Relaxed point defects in PCuAg2S4 (I-42m)

Each is one defect in a periodic cell, named by the atoms that it adds and removes. Nearby atoms may have rearranged, and its site needn't be the most stable one. Unless it was free, the lattice is the bulk crystal's, which may come from another functional.

Ag in place of one S atom (Ag17Cu8P8S31, charge +1), loosely relaxed in r2SCAN:
64
Lattice="0 10.4119 0 10.4119 0 0 2.603 2.603 -11.7895" pbc="T T T"
Ag 7.739 5.287 -11.723
Ag 5.282 7.642 -11.682
S 6.496 3.738 -10.131
S 11.647 3.674 -10.116
S 3.744 6.451 -10.069
S 3.668 11.704 -10.065
S 9.042 6.639 -10.017
S 11.818 8.937 -9.98
S 6.631 9.06 -10.034
S 8.905 11.756 -9.953
Cu 5.603 5.549 -9.214
P 2.542 2.59 -8.857
Cu 10.316 5.09 -8.902
P 7.85 7.877 -8.852
Cu 5.116 10.385 -8.875
P 7.723 2.625 -8.847
P 2.639 7.759 -8.838
Cu 10.399 10.371 -8.766
Ag 3.705 4.404 -7.721
S 11.899 6.407 -7.685
S 6.401 11.918 -7.663
S 8.91 3.77 -7.623
S 6.674 6.67 -7.622
S 3.785 8.939 -7.617
S 9.007 9.015 -7.57
S 11.776 11.782 -7.63
Ag 10.427 7.603 -5.997
Ag 7.57 10.466 -5.998
Ag 10.417 2.559 -5.906
Ag 5.416 2.788 -5.853
Ag 7.922 5.321 -5.874
Ag 5.404 7.993 -5.895
Ag 2.563 10.398 -5.883
Ag 2.428 5.743 -5.558
S 4.07 1.232 -4.274
S 9.157 1.149 -4.231
S 1.174 4.036 -4.221
S 1.133 9.169 -4.214
S 6.468 4.127 -4.11
S 9.235 6.444 -4.066
S 4.165 6.57 -4.078
S 6.455 9.276 -4.058
Cu 2.671 2.651 -3.164
Cu 7.829 2.579 -3.015
Cu 2.558 7.84 -2.987
P 10.37 10.4 -3.016
P 10.427 5.182 -2.919
P 5.233 5.256 -2.879
Cu 7.815 7.819 -2.86
P 5.173 10.477 -2.946
S 1.218 1.243 -1.95
S 6.345 1.301 -1.763
S 9.277 3.924 -1.761
S 3.992 4.012 -1.804
S 3.907 9.346 -1.768
S 1.276 6.318 -1.734
S 9.221 9.266 -1.72
S 6.423 6.413 -1.642
Ag 10.401 7.679 -0.083
Ag 5.16 7.972 -0.092
Ag 7.538 10.33 -0.053
Ag 10.39 2.252 -0.037
Ag 7.929 5.116 -0.028
Ag 2.207 10.393 -0.038

Ag in place of one S atom (Ag17Cu8P8S31, charge -1), loosely relaxed in r2SCAN:
64
Lattice="0 10.4119 0 10.4119 0 0 2.603 2.603 -11.7895" pbc="T T T"
Ag 10.67 7.52 -11.55
Ag 7.825 11.162 -11.473
S 3.866 6.723 -10.161
S 11.831 3.802 -10.117
S 6.607 3.773 -10.007
S 8.967 6.564 -10.014
S 6.806 9.07 -9.955
S 11.877 9.11 -10.05
S 3.918 11.911 -10.05
S 9.263 11.951 -9.806
P 2.648 2.636 -8.91
Cu 10.484 5.212 -8.891
Cu 5.216 5.298 -8.924
P 2.665 7.85 -8.891
Cu 5.305 10.483 -8.866
P 7.853 7.821 -8.76
P 7.858 2.677 -8.74
Cu 10.511 10.359 -8.711
S 3.765 3.9 -7.72
S 11.851 6.699 -7.698
S 3.867 9.038 -7.711
S 8.997 3.923 -7.569
S 6.565 6.698 -7.611
S 6.783 11.783 -7.563
S 11.946 11.844 -7.617
S 9.13 8.932 -7.543
Ag 5.124 2.536 -6.131
Ag 10.525 2.682 -6.002
Ag 2.209 4.922 -6.024
Ag 7.581 5.233 -5.908
Ag 2.711 10.305 -5.891
Ag 4.968 7.803 -5.815
Ag 10.535 7.778 -5.737
Ag 7.924 10.121 -5.73
S 3.787 6.126 -4.397
S 3.988 1.327 -4.263
S 6.275 3.907 -4.313
S 9.35 1.166 -4.211
S 9.027 6.42 -4.195
S 0.996 3.968 -4.061
S 6.234 9.225 -4.105
S 1.346 9.206 -4.041
Cu 8.067 8.235 -3.27
Cu 7.792 2.568 -3.222
Cu 2.537 7.487 -3.082
Cu 2.599 2.61 -2.952
P 5.172 5.178 -3.049
P 10.178 5.204 -2.946
P 10.52 10.45 -2.915
P 4.977 10.547 -2.824
Ag 5.634 7.476 -2.222
S 6.45 1.342 -1.91
S 3.969 3.979 -1.793
S 8.882 4 -1.838
S 0.969 6.26 -1.756
S 1.263 1.247 -1.682
S 9.274 9.314 -1.709
S 3.391 7.962 -1.026
Ag 2.908 10.302 -0.267
Ag 7.533 0.041 -0.113
Ag 10.311 2.775 -0.076
Ag 2.867 5.422 -0.058
Ag 5.204 2.49 -0.045
Ag 0.137 7.909 -0.001

Ag in place of one S atom (Ag17Cu8P8S31, charge -3), loosely relaxed in r2SCAN:
64
Lattice="0 10.4119 0 10.4119 0 0 2.603 2.603 -11.7895" pbc="T T T"
Ag 2.772 10.323 -11.677
Ag 6.14 12.611 -11.646
Ag 8.357 10.091 -11.131
S 3.805 6.664 -10.158
S 11.775 3.747 -10.122
S 11.746 8.966 -10.063
S 3.901 11.934 -10.076
S 6.68 3.875 -9.972
S 9.044 6.688 -9.995
S 6.636 8.935 -9.841
S 9.2 12.078 -9.837
P 2.604 2.63 -8.929
Cu 10.42 5.189 -8.892
Cu 5.179 5.289 -8.9
P 2.597 7.803 -8.9
Cu 10.389 10.351 -8.807
Cu 5.244 10.509 -8.832
P 7.875 2.69 -8.704
P 7.827 7.726 -8.707
S 3.75 3.868 -7.714
S 11.835 6.619 -7.679
S 3.808 9.004 -7.72
S 11.898 11.809 -7.666
S 6.784 11.78 -7.552
S 8.982 3.961 -7.504
S 6.529 6.63 -7.538
S 9.056 8.931 -7.512
Ag 5.239 2.646 -6.11
Ag 10.486 2.596 -6.014
Ag 2.262 4.858 -5.978
Ag 2.794 10.467 -5.939
Ag 7.583 5.208 -5.798
Ag 10.6 7.794 -5.775
Ag 4.982 7.912 -5.804
Ag 7.922 10.061 -5.628
S 3.756 6.185 -4.409
S 4.086 1.364 -4.263
S 9.324 1.207 -4.163
S 6.293 3.909 -4.186
S 9.083 6.458 -4.196
S 1.411 9.291 -4.161
S 0.973 3.923 -4.068
S 6.249 9.179 -4.031
Cu 2.552 7.641 -3.081
Cu 2.631 2.615 -2.986
Cu 7.828 2.59 -2.987
P 5.111 5.24 -3.046
P 10.185 5.179 -2.951
Cu 8.055 8.117 -2.991
P 10.631 10.516 -2.944
P 4.992 10.54 -2.798
Ag 5.739 7.368 -2.005
S 1.005 6.325 -1.864
S 6.488 1.229 -1.755
S 3.937 4.01 -1.783
S 1.418 1.207 -1.697
S 8.927 4.12 -1.691
S 9.521 9.328 -1.732
S 3.441 7.936 -0.999
Ag 7.963 6.449 -0.696
Ag 7.157 9.372 -0.682
Ag 10.36 2.594 -0.131
Ag 2.724 5.472 -0.082
Ag 5.326 2.716 -0.042

Ag in place of one S atom (Ag17Cu8P8S31, charge -2, atomic moments summing to 0.8 μB), relaxed in r2SCAN:
64
Lattice="0 10.4119 0 10.4119 0 0 2.603 2.603 -11.7895" pbc="T T T"
Ag 2.765 10.298 -11.657
Ag 6.065 12.646 -11.662
Ag 8.291 10.135 -11.155
S 11.779 3.755 -10.111
S 3.803 6.664 -10.149
S 11.73 8.962 -10.067
S 3.89 11.938 -10.077
S 6.682 3.879 -9.986
S 9.057 6.711 -9.999
S 9.23 12.058 -9.867
S 6.624 8.931 -9.829
P 2.606 2.64 -8.918
Cu 10.416 5.196 -8.892
Cu 5.182 5.287 -8.894
P 2.589 7.801 -8.9
Cu 10.395 10.353 -8.804
Cu 5.199 10.497 -8.846
P 7.872 2.677 -8.74
P 7.833 7.734 -8.703
S 3.76 3.872 -7.699
S 11.818 6.63 -7.676
S 3.786 9.001 -7.711
S 11.896 11.819 -7.659
S 6.789 11.759 -7.595
S 8.984 3.932 -7.532
S 6.55 6.614 -7.538
S 9.063 8.937 -7.512
Ag 5.246 2.59 -6.131
Ag 10.489 2.609 -5.999
Ag 2.271 4.926 -5.98
Ag 2.771 10.474 -5.93
Ag 7.582 5.184 -5.8
Ag 10.589 7.814 -5.758
Ag 5.023 7.904 -5.836
Ag 7.917 10.093 -5.652
S 3.822 6.18 -4.386
S 4.075 1.387 -4.268
S 6.301 3.868 -4.186
S 9.077 6.449 -4.199
S 9.334 1.196 -4.146
S 1.001 3.945 -4.078
S 1.424 9.281 -4.138
S 6.254 9.198 -4.043
Cu 2.581 7.636 -3.065
Cu 2.628 2.608 -2.976
Cu 7.832 2.586 -2.972
P 5.136 5.18 -3.039
P 10.201 5.188 -2.952
Cu 8.06 8.127 -3.002
P 10.626 10.5 -2.933
P 4.996 10.554 -2.815
Ag 5.716 7.369 -2.051
S 1.019 6.333 -1.86
S 6.469 1.236 -1.753
S 3.936 4.006 -1.771
S 1.411 1.198 -1.687
S 8.947 4.119 -1.695
S 9.507 9.303 -1.704
S 3.466 7.944 -0.978
Ag 7.938 6.418 -0.713
Ag 7.16 9.407 -0.671
Ag 10.368 2.586 -0.111
Ag 2.704 5.465 -0.061
Ag 5.338 2.733 -0.024

Cu in place of one S atom (Ag16Cu9P8S31, charge +1), relaxed in r2SCAN:
64
Lattice="0 10.4119 0 10.4119 0 0 2.603 2.603 -11.7895" pbc="T T T"
Ag 10.472 7.78 -11.785
Ag 7.725 5.294 -11.714
Ag 5.324 7.555 -11.625
S 11.599 3.634 -10.254
S 6.525 3.751 -10.086
S 3.702 6.422 -10.001
S 9.051 6.628 -10.001
S 6.623 9.042 -10.019
S 11.867 9.031 -10.041
S 3.74 11.783 -9.99
S 8.936 11.755 -9.923
Cu 5.537 5.513 -9.15
P 2.54 2.699 -8.87
Cu 10.385 5.044 -8.939
P 7.758 2.632 -8.822
P 2.619 7.87 -8.847
P 7.861 7.864 -8.835
Cu 5.171 10.392 -8.839
Cu 10.466 10.393 -8.769
Cu 2.892 4.817 -8.404
S 11.875 6.481 -7.692
S 8.958 3.786 -7.614
S 6.675 6.676 -7.613
S 3.789 8.983 -7.609
S 9.057 9.01 -7.592
S 6.459 11.92 -7.644
S 11.801 11.861 -7.643
Ag 7.639 10.409 -5.982
Ag 10.424 2.53 -5.883
Ag 7.932 5.324 -5.893
Ag 10.422 7.656 -5.917
Ag 5.334 7.918 -5.888
Ag 2.482 10.423 -5.912
Ag 2.385 5.637 -5.63
Ag 5.753 2.388 -5.542
S 9.171 1.141 -4.208
S 4.008 1.182 -4.243
S 1.171 4.016 -4.189
S 1.171 9.157 -4.188
S 6.521 4.172 -4.093
S 4.112 6.498 -4.108
S 6.425 9.24 -4.081
S 9.248 6.42 -4.048
Cu 2.657 2.648 -3.115
Cu 7.837 2.597 -3.011
Cu 2.589 7.802 -2.956
P 10.392 10.391 -3.002
P 10.441 5.182 -2.886
P 5.233 5.256 -2.889
Cu 7.811 7.817 -2.896
P 5.16 10.442 -2.945
S 1.248 1.206 -1.921
S 6.318 1.294 -1.787
S 4.007 3.998 -1.804
S 9.255 3.964 -1.722
S 1.301 6.293 -1.687
S 6.405 6.435 -1.653
S 9.219 9.249 -1.743
S 3.939 9.29 -1.75
Ag 10.339 2.29 -0.124
Ag 0.17 7.873 -0.111
Ag 7.437 10.243 -0.128
Ag 5.204 7.944 -0.031
Ag 2.302 10.346 -0.028

Cu in place of one S atom (Ag16Cu9P8S31, charge -1), loosely relaxed in r2SCAN:
64
Lattice="0 10.4119 0 10.4119 0 0 2.603 2.603 -11.7895" pbc="T T T"
Ag 5.401 7.961 -11.766
Ag 7.961 5.409 -11.711
Ag 2.725 10.268 -11.651
Ag 8.119 10.841 -11.603
S 6.667 3.774 -10.116
S 11.841 3.835 -10.064
S 3.848 6.678 -10.106
S 11.762 8.902 -10.06
S 3.903 11.911 -10.09
S 9.146 6.807 -10.029
S 6.769 9.061 -9.924
S 9.288 11.891 -9.833
Cu 5.227 5.207 -8.966
P 2.65 2.614 -8.906
Cu 10.463 5.288 -8.888
P 2.637 7.837 -8.865
Cu 5.272 10.497 -8.864
P 7.863 2.646 -8.813
P 7.863 7.811 -8.766
Cu 10.553 10.285 -8.702
S 3.821 3.827 -7.698
S 8.993 3.928 -7.651
S 6.607 6.598 -7.652
S 3.832 9.062 -7.687
S 11.887 6.655 -7.611
S 6.827 11.77 -7.604
S 11.927 11.836 -7.609
S 9.035 8.999 -7.481
Ag 5.219 2.459 -6.091
Ag 10.41 2.664 -6.008
Ag 2.313 4.863 -5.976
Ag 7.674 5.218 -5.87
Ag 5.229 7.883 -5.919
Ag 2.662 10.348 -5.858
Ag 10.563 7.858 -5.796
Ag 7.855 9.747 -5.445
S 3.872 6.216 -4.411
S 6.295 3.936 -4.259
S 9.274 1.106 -4.158
S 4.036 1.309 -4.202
S 9.072 6.452 -4.166
S 0.981 3.924 -4.077
S 1.331 9.221 -4.026
S 6.09 9.084 -3.767
Cu 7.861 2.617 -3.095
Cu 2.584 7.551 -3.082
P 5.139 5.178 -3.033
Cu 7.985 8.129 -3.034
Cu 2.586 2.589 -2.937
P 10.214 5.196 -2.936
P 10.504 10.431 -2.864
P 4.961 10.666 -2.627
Cu 5.205 7.445 -2.413
S 6.478 1.422 -1.774
S 3.945 3.998 -1.792
S 1.045 6.271 -1.8
S 8.904 4.127 -1.71
S 1.268 1.216 -1.643
S 9.342 9.252 -1.612
Ag 7.112 5.95 -1.482
S 3.474 7.889 -1.017
Ag 3.143 10.265 -0.331
Ag 7.641 0.032 -0.074
Ag 10.338 2.757 -0.066

Cu in place of one S atom (Ag16Cu9P8S31, charge -3), loosely relaxed in r2SCAN:
64
Lattice="0 10.4119 0 10.4119 0 0 2.603 2.603 -11.7895" pbc="T T T"
Ag 2.621 10.324 -11.762
Ag 8.525 10.371 -11.447
S 11.759 3.775 -10.151
S 3.829 6.722 -10.207
S 3.87 11.922 -10.169
S 6.693 3.842 -10.094
S 11.721 8.956 -10.077
S 9.07 6.767 -9.964
S 6.755 9.111 -9.91
S 9.177 11.99 -9.743
P 2.604 2.607 -8.978
Cu 5.174 5.257 -9.027
Cu 10.411 5.199 -8.898
P 2.606 7.832 -8.922
Cu 5.241 10.553 -8.894
P 7.806 2.7 -8.72
P 7.804 7.828 -8.738
Cu 10.457 10.299 -8.713
S 3.763 3.862 -7.804
S 3.828 9.056 -7.759
S 11.877 6.616 -7.693
S 11.938 11.809 -7.659
S 6.476 6.697 -7.643
S 8.937 3.978 -7.547
S 6.723 11.84 -7.537
S 8.985 8.997 -7.44
Ag 10.36 2.521 -6.06
Ag 5.191 2.711 -6.053
Ag 2.302 4.757 -5.997
Ag 7.585 5.394 -5.868
Ag 2.744 10.32 -5.889
Ag 10.608 7.808 -5.84
Ag 5.057 8.033 -5.804
Ag 7.793 9.663 -5.349
S 3.724 6.247 -4.497
S 4.065 1.308 -4.252
S 9.207 1.144 -4.215
S 6.287 4.051 -4.245
S 9.124 6.468 -4.177
S 0.944 3.879 -4.114
S 1.318 9.242 -4.094
S 6.066 8.997 -3.704
Cu 7.769 2.645 -3.089
P 5.076 5.376 -3.103
Cu 2.489 7.576 -3.091
Cu 2.595 2.592 -3
P 10.216 5.16 -2.96
P 10.511 10.492 -2.935
Cu 7.958 7.934 -2.846
P 4.927 10.613 -2.671
Cu 5.702 7.265 -2.076
S 3.923 4.063 -1.896
S 6.416 1.402 -1.781
S 1.034 6.257 -1.815
S 1.334 1.186 -1.724
S 8.954 4.064 -1.739
S 9.347 9.335 -1.71
S 3.637 7.851 -1.129
Ag 7.765 6.189 -0.812
Ag 7.407 10.158 -0.203
Ag 10.379 2.636 -0.125
Ag 5.314 3.009 -0.051
Ag 2.898 5.449 -0.054
Ag 3.61 9.965 -0.027

Cu in place of one S atom (Ag16Cu9P8S31, charge -2, atomic moments summing to 0.7 μB), loosely relaxed in r2SCAN:
64
Lattice="0 10.4119 0 10.4119 0 0 2.603 2.603 -11.7895" pbc="T T T"
Ag 7.921 5.411 -11.742
Ag 2.658 10.274 -11.702
Ag 8.479 10.375 -11.537
S 6.622 3.78 -10.127
S 11.791 3.804 -10.094
S 3.839 6.707 -10.124
S 11.723 8.919 -10.079
S 3.878 11.921 -10.139
S 9.09 6.778 -9.997
S 6.751 9.063 -9.899
S 9.194 11.93 -9.82
Cu 5.211 5.224 -8.975
P 2.629 2.603 -8.94
Cu 10.4 5.218 -8.893
P 2.6 7.839 -8.886
Cu 5.218 10.505 -8.883
P 7.797 2.651 -8.807
P 7.828 7.803 -8.733
Cu 10.476 10.294 -8.725
S 3.783 3.836 -7.737
S 11.826 6.658 -7.656
S 3.797 9.066 -7.709
S 8.929 3.928 -7.622
S 6.552 6.62 -7.62
S 6.748 11.784 -7.601
S 11.913 11.82 -7.644
S 8.999 9.002 -7.452
Ag 5.241 2.599 -6.075
Ag 10.392 2.634 -6.044
Ag 2.252 4.872 -6.038
Ag 7.687 5.277 -5.853
Ag 5.124 7.929 -5.889
Ag 2.643 10.337 -5.855
Ag 10.584 7.893 -5.782
Ag 7.852 9.682 -5.362
S 3.805 6.192 -4.492
S 9.287 1.104 -4.197
S 4.046 1.329 -4.248
S 6.321 3.991 -4.245
S 0.976 3.934 -4.114
S 9.102 6.486 -4.147
S 1.375 9.204 -3.986
S 6.044 9.055 -3.749
Cu 7.864 2.626 -3.12
P 5.116 5.275 -3.083
Cu 2.599 2.626 -3.002
Cu 2.731 7.529 -2.999
P 10.238 5.202 -2.943
Cu 7.903 8.046 -2.893
P 10.525 10.445 -2.882
P 4.951 10.68 -2.665
Cu 5.424 7.363 -2.232
S 6.481 1.421 -1.807
S 3.96 4.026 -1.83
S 1.071 6.286 -1.806
S 1.294 1.248 -1.68
S 8.964 4.074 -1.74
S 9.335 9.297 -1.643
Ag 7.463 6.036 -1.121
S 3.601 7.932 -0.958
Ag 3.251 10.343 -0.499
Ag 7.541 10.363 -0.102
Ag 10.352 2.714 -0.042
Ag 2.842 5.407 -0.014

Cu in place of one P atom (Ag16Cu9P7S32, charge -4), loosely relaxed in r2SCAN:
64
Lattice="0 10.4119 0 10.4119 0 0 2.603 2.603 -11.7895" pbc="T T T"
Ag 10.325 2.748 -11.768
Ag 7.86 5.12 -11.764
Ag 7.763 10.512 -11.755
Ag 5.129 7.846 -11.739
Ag 10.444 7.765 -11.723
S 11.664 3.971 -10.182
S 3.939 11.673 -10.13
S 6.606 3.796 -10.025
S 3.801 6.593 -10.002
S 9.007 6.576 -9.995
S 6.586 9.032 -10.006
S 11.821 9.024 -10.02
S 8.996 11.793 -9.981
Cu 2.598 2.616 -8.945
Cu 10.397 5.196 -8.86
Cu 5.193 10.385 -8.853
P 7.796 2.602 -8.815
Cu 5.241 5.186 -8.778
P 2.597 7.804 -8.832
P 7.795 7.806 -8.845
Cu 10.402 10.371 -8.759
S 9.03 3.757 -7.616
S 3.869 3.931 -7.574
S 6.623 6.611 -7.641
S 11.824 6.614 -7.624
S 3.774 8.991 -7.606
S 8.979 8.989 -7.64
S 11.74 11.698 -7.599
S 6.575 11.856 -7.611
Ag 10.549 2.418 -5.874
Ag 5.155 2.839 -5.893
Ag 2.682 5.118 -5.866
Ag 7.78 5.107 -5.932
Ag 5.175 7.778 -5.922
Ag 10.482 7.874 -5.939
Ag 2.432 10.453 -5.867
Ag 7.81 10.466 -5.944
S 4.04 1.201 -4.24
S 1.177 4.009 -4.214
S 9.205 6.408 -4.226
S 6.423 9.211 -4.215
S 9.206 1.161 -4.113
S 6.425 4.045 -4.069
S 4.049 6.4 -4.094
S 1.168 9.194 -4.096
Cu 2.639 2.627 -3.017
Cu 7.845 2.613 -2.966
P 10.402 5.207 -3.002
Cu 2.627 7.816 -2.975
Cu 7.838 7.819 -2.993
P 5.213 10.431 -3.029
P 5.229 5.233 -2.875
P 10.394 10.4 -2.884
S 1.225 1.212 -1.773
S 6.4 1.191 -1.819
S 9.216 4.034 -1.78
S 1.197 6.395 -1.809
S 4.027 9.244 -1.817
S 4.015 4.022 -1.7
S 6.43 6.445 -1.681
S 9.193 9.207 -1.704
Ag 10.297 2.586 -0.047
Ag 0.224 7.787 -0.02
Ag 2.588 10.197 -0.034

Cu in place of one P atom (Ag16Cu9P7S32, charge -3, atomic moments summing to 0.9 μB), loosely relaxed in r2SCAN:
64
Lattice="0 10.4119 0 10.4119 0 0 2.603 2.603 -11.7895" pbc="T T T"
Ag 10.337 2.728 -11.787
Ag 7.84 5.135 -11.76
Ag 7.784 10.5 -11.76
Ag 5.133 7.824 -11.745
Ag 10.431 7.778 -11.727
S 11.662 3.964 -10.18
S 3.934 11.672 -10.11
S 6.585 3.785 -10.033
S 3.795 6.582 -10.007
S 9 6.585 -10.002
S 6.589 9.029 -10.014
S 11.839 9.03 -10.039
S 9.008 11.797 -9.992
Cu 2.592 2.624 -8.917
Cu 10.394 5.199 -8.865
P 7.793 7.808 -8.856
P 7.795 2.6 -8.822
Cu 5.205 5.162 -8.766
P 2.597 7.803 -8.83
Cu 5.199 10.38 -8.845
Cu 10.44 10.382 -8.766
S 9.016 3.76 -7.626
S 6.611 6.604 -7.649
S 11.822 6.609 -7.635
S 3.77 8.991 -7.611
S 8.993 8.994 -7.647
S 11.748 11.74 -7.57
S 6.586 11.855 -7.614
S 3.843 3.895 -7.535
Ag 5.18 2.819 -5.866
Ag 7.795 5.127 -5.934
Ag 5.202 7.805 -5.93
Ag 10.477 7.843 -5.936
Ag 7.796 10.449 -5.942
Ag 2.441 10.46 -5.866
Ag 10.518 2.443 -5.848
Ag 2.669 5.132 -5.846
S 4.034 1.193 -4.227
S 1.169 4.015 -4.193
S 9.209 6.407 -4.211
S 6.422 9.214 -4.2
S 9.194 1.158 -4.115
S 6.431 4.05 -4.081
S 4.057 6.406 -4.118
S 1.17 9.195 -4.111
Cu 2.635 2.624 -3.015
Cu 7.84 2.614 -2.969
P 10.399 5.211 -2.987
Cu 2.632 7.816 -2.999
Cu 7.84 7.824 -2.993
P 5.21 10.43 -3.016
P 5.226 5.235 -2.886
P 10.396 10.401 -2.895
S 1.216 1.208 -1.771
S 6.386 1.204 -1.812
S 9.213 4.038 -1.774
S 1.214 6.39 -1.819
S 4.031 9.235 -1.815
S 4.012 4.022 -1.718
S 6.427 6.441 -1.698
S 9.206 9.203 -1.711
Ag 10.309 2.595 -0.038
Ag 0.255 7.795 -0.029
Ag 2.574 10.197 -0.036

P in place of one S atom (Ag16Cu8P9S31, charge -1), loosely relaxed in r2SCAN:
64
Lattice="0 10.4119 0 10.4119 0 0 2.603 2.603 -11.7895" pbc="T T T"
Ag 5.22 7.787 -11.777
Ag 7.955 10.173 -11.756
Ag 10.048 7.859 -11.721
S 6.621 3.819 -10.057
S 11.788 3.791 -10.082
S 11.778 8.953 -10.052
S 3.784 11.761 -10.054
S 3.796 6.595 -10.028
S 6.578 8.994 -9.959
S 8.963 11.778 -10.018
S 8.984 6.534 -9.891
P 2.577 2.581 -8.891
Cu 5.205 5.183 -8.863
P 7.782 2.597 -8.842
Cu 10.444 5.119 -8.778
P 2.583 7.795 -8.843
P 7.771 7.788 -8.765
Cu 5.165 10.395 -8.803
Cu 10.396 10.366 -8.85
S 3.761 3.767 -7.69
S 11.809 11.816 -7.668
S 8.97 3.761 -7.607
S 6.572 6.597 -7.577
S 11.834 6.592 -7.625
S 3.764 8.97 -7.614
S 8.979 8.992 -7.588
S 6.564 11.856 -7.633
Ag 10.443 2.599 -5.902
Ag 5.216 2.744 -5.899
Ag 2.664 5.182 -5.902
Ag 7.771 5.162 -5.856
Ag 10.508 7.845 -5.905
Ag 2.585 10.422 -5.902
Ag 7.785 10.498 -5.908
Ag 5.208 7.806 -5.832
S 4.024 1.209 -4.188
S 1.211 4.013 -4.18
S 4.012 6.374 -4.161
S 9.285 6.404 -4.22
S 6.423 9.28 -4.181
S 9.232 1.22 -4.146
S 6.378 4.023 -4.137
S 1.224 9.24 -4.138
Cu 7.843 7.808 -3.055
Cu 2.642 2.632 -3.031
Cu 7.841 2.666 -2.994
P 10.43 5.213 -2.959
Cu 2.678 7.835 -3.005
P 5.266 5.29 -2.852
P 5.206 10.439 -2.949
P 10.427 10.437 -2.944
S 1.233 1.222 -1.773
S 6.411 1.239 -1.772
S 3.981 4.02 -1.759
S 1.234 6.42 -1.788
P 6.54 6.521 -1.755
S 4.049 9.232 -1.753
S 9.226 9.231 -1.785
S 9.224 4.072 -1.75
Ag 0.025 2.617 -0.044
Ag 5.243 2.706 -0.023
Ag 10.397 7.737 -0.038
Ag 2.592 10.389 -0.001
Ag 7.722 10.359 -0.023

P in place of one Ag atom (Ag15Cu8P9S32, charge +2), loosely relaxed in r2SCAN:
64
Lattice="0 10.4119 0 10.4119 0 0 2.603 2.603 -11.7895" pbc="T T T"
Ag 4.994 2.724 -11.779
Ag 10.713 2.82 -11.788
Ag 7.84 5.257 -11.767
Ag 10.441 7.747 -11.774
Ag 2.706 10.381 -11.756
Ag 7.852 10.516 -11.769
Ag 5.051 7.713 -11.704
S 6.618 3.812 -10.065
S 3.67 6.488 -10.054
S 6.63 8.989 -10.116
S 9.12 11.901 -10.09
S 9.052 6.579 -9.983
S 11.819 9.001 -10.041
S 3.839 11.796 -9.97
S 11.995 3.829 -9.894
P 7.85 2.623 -8.892
Cu 5.199 5.192 -8.884
P 2.625 7.788 -8.855
P 7.804 7.805 -8.871
Cu 5.293 10.384 -8.889
Cu 10.412 10.413 -8.876
Cu 10.485 5.167 -8.787
P 2.658 2.546 -8.701
S 6.564 6.646 -7.677
S 3.83 9.003 -7.689
S 8.959 9.021 -7.655
S 6.658 11.84 -7.702
S 9.009 3.808 -7.64
S 11.87 6.637 -7.587
S 11.858 11.737 -7.558
S 3.887 3.715 -7.528
Ag 7.686 5.188 -5.961
Ag 10.366 7.783 -5.963
Ag 10.4 2.575 -5.93
Ag 2.749 5.257 -5.907
Ag 5.287 7.96 -5.912
Ag 2.734 10.316 -5.867
Ag 7.552 10.285 -5.941
Ag 5.358 2.546 -5.828
S 9.133 1.116 -4.263
S 1.219 4.036 -4.264
S 9.186 6.392 -4.193
S 1.178 9.189 -4.188
S 3.961 1.226 -4.101
S 6.422 4.038 -4.093
S 4.088 6.428 -4.134
S 6.356 9.217 -4.049
P 10.523 5.299 -3.094
P 10.276 10.298 -3.088
Cu 7.795 2.527 -2.985
Cu 2.645 2.757 -2.992
Cu 2.652 7.844 -3.002
P 5.222 5.239 -2.88
Cu 7.797 7.771 -2.931
P 5.137 10.442 -2.876
S 9.18 3.992 -1.868
S 1.239 6.403 -1.811
S 9.22 9.155 -1.768
S 6.379 1.185 -1.703
S 1.018 1.415 -1.737
S 4 4.061 -1.696
S 6.432 6.416 -1.675
S 3.895 9.284 -1.683
P 9.919 2.384 -0.699

P in place of one Ag atom (Ag15Cu8P9S32, charge +1, atomic moments summing to 0.8 μB), loosely relaxed in r2SCAN:
64
Lattice="0 10.4119 0 10.4119 0 0 2.603 2.603 -11.7895" pbc="T T T"
Ag 4.997 2.743 -11.769
Ag 7.857 5.251 -11.766
Ag 7.859 10.547 -11.762
Ag 5.065 7.727 -11.686
Ag 2.672 10.364 -11.747
S 6.614 3.826 -10.056
S 6.644 9.008 -10.103
S 9.123 11.933 -10.088
S 3.675 6.522 -10.014
S 9.058 6.588 -9.988
S 11.802 8.995 -10.026
S 3.816 11.801 -9.982
S 11.979 3.832 -9.867
P 7.845 2.627 -8.885
Cu 5.185 5.195 -8.873
P 7.814 7.815 -8.869
Cu 5.275 10.4 -8.898
Cu 10.403 10.434 -8.88
Cu 10.47 5.176 -8.781
P 2.627 7.811 -8.822
P 2.636 2.551 -8.706
S 6.575 6.655 -7.681
S 3.84 9.025 -7.666
S 8.965 9.041 -7.658
S 6.653 11.836 -7.701
S 8.992 3.813 -7.625
S 11.867 6.628 -7.583
S 11.846 11.744 -7.551
S 3.889 3.708 -7.534
Ag 7.662 5.181 -5.957
Ag 10.35 7.778 -5.974
Ag 10.399 2.596 -5.924
Ag 2.755 5.241 -5.915
Ag 5.27 7.917 -5.907
Ag 7.568 10.294 -5.934
Ag 2.723 10.358 -5.865
Ag 5.337 2.506 -5.828
S 9.154 1.103 -4.265
S 1.222 4.045 -4.252
S 9.179 6.396 -4.208
S 1.182 9.171 -4.211
S 3.969 1.219 -4.096
S 6.413 4.023 -4.099
S 4.073 6.429 -4.125
S 6.34 9.212 -4.052
P 10.511 5.313 -3.093
P 10.304 10.283 -3.092
Cu 7.744 2.454 -3.027
Cu 2.647 2.759 -2.995
Cu 2.641 7.833 -2.991
P 5.215 5.226 -2.888
Cu 7.772 7.753 -2.94
P 5.133 10.428 -2.869
S 9.197 3.945 -1.933
S 1.044 1.402 -1.795
S 1.233 6.406 -1.799
S 9.219 9.143 -1.791
S 6.38 1.154 -1.685
S 4.001 4.062 -1.688
S 6.418 6.398 -1.668
S 3.886 9.278 -1.676
P 10.04 2.45 -0.691
Ag 8.194 0.241 -0.035
Ag 7.877 5.101 -0.009
